Relaxed point defects in WSSe (P63mc)

Each is one defect in a periodic cell, named by the atoms that it adds and removes. Nearby atoms may have rearranged, and its site needn't be the most stable one. Unless it was free, the lattice is the bulk crystal's, which may come from another functional.

One interstitial H atom (HS18Se18W18, atomic moments summing to 0.9 μB), relaxed in HSE06:
55
Lattice="9.7002 0 0 4.8501 8.4007 0 0 0 12.7921" pbc="T T T"
S 9.703 3.837 1.649
S 1.598 0.943 1.708
S 4.85 0.936 1.706
S 8.101 0.938 1.712
S 3.22 3.725 1.708
S 6.481 3.721 1.704
S 4.853 6.442 1.668
S 8.085 6.544 1.697
S 11.315 6.547 1.689
W 3.222 1.865 3.208
W 6.468 1.863 3.208
W 9.693 2.06 3.195
W 4.85 4.619 3.214
W 8.088 4.684 3.214
W 11.305 4.695 3.215
W 6.443 7.413 3.204
W 12.944 7.399 3.203
W 9.701 7.463 3.212
H 4.84 8.29 3.227
Se 1.593 0.939 4.872
Se 4.85 0.938 4.883
Se 8.109 0.935 4.869
Se 3.222 3.72 4.89
Se 6.482 3.715 4.893
Se 9.702 3.813 4.94
Se 4.854 6.457 4.914
Se 8.077 6.549 4.894
Se 11.325 6.554 4.901
S 3.236 1.868 8.097
S 6.471 1.868 8.097
S 9.703 1.87 8.098
S 4.853 4.668 8.098
S 8.086 4.67 8.099
S 11.32 4.67 8.098
S 6.469 7.47 8.098
S 9.703 7.47 8.098
S 12.938 7.47 8.099
W 1.623 0.94 9.605
W 4.857 0.94 9.604
W 8.092 0.94 9.605
W 3.241 3.739 9.604
W 6.474 3.738 9.604
W 9.708 3.74 9.605
W 4.858 6.539 9.605
W 8.09 6.541 9.604
W 11.325 6.541 9.604
Se 3.236 1.868 11.281
Se 6.47 1.867 11.282
Se 9.703 1.869 11.282
Se 4.853 4.666 11.28
Se 8.085 4.669 11.279
Se 11.321 4.669 11.279
Se 6.469 7.469 11.281
Se 9.703 7.469 11.279
Se 12.937 7.469 11.281

One interstitial H atom (HS18Se18W18, charge -1), loosely relaxed in HSE06:
55
Lattice="9.7002 0 0 4.8501 8.4007 0 0 0 12.7921" pbc="T T T"
S 1.609 0.969 1.729
S 4.854 0.971 1.728
S 8.082 0.966 1.726
S 3.23 3.767 1.727
S 6.465 3.766 1.725
S 9.697 3.766 1.725
S 4.846 6.565 1.725
S 8.08 6.569 1.721
S 11.314 6.566 1.724
W 3.228 1.895 3.232
W 6.464 1.898 3.238
W 9.692 1.898 3.237
W 4.845 4.695 3.233
W 8.077 4.699 3.234
W 11.309 4.696 3.234
W 6.46 7.497 3.231
W 9.694 7.499 3.23
W 12.926 7.496 3.233
Se 1.615 0.966 4.91
Se 4.849 0.967 4.91
Se 8.083 0.964 4.914
Se 3.232 3.766 4.91
Se 6.468 3.769 4.912
Se 9.697 3.768 4.911
Se 4.848 6.566 4.909
Se 8.082 6.57 4.908
Se 11.313 6.568 4.909
S 3.231 1.871 8.091
S 6.468 1.892 8.107
S 9.713 1.893 8.108
S 4.877 4.697 8.052
S 8.085 4.701 8.085
S 11.293 4.709 8.054
S 6.474 7.51 8.096
S 9.685 7.512 8.095
S 12.929 7.509 8.075
W 3.228 3.777 9.496
W 1.646 0.959 9.639
W 4.835 0.963 9.634
W 8.095 0.96 9.6
W 6.476 3.776 9.592
W 9.704 3.777 9.592
W 4.847 6.555 9.571
W 8.084 6.564 9.606
W 11.313 6.56 9.568
Se 4.814 4.663 11.237
Se 11.351 4.672 11.235
Se 6.482 1.903 11.275
Se 9.695 1.904 11.277
Se 8.084 4.691 11.273
Se 6.449 7.466 11.275
Se 9.7 7.482 11.287
Se 12.927 7.477 11.256
Se 3.244 1.768 11.42
H 3.284 0.405 12.407
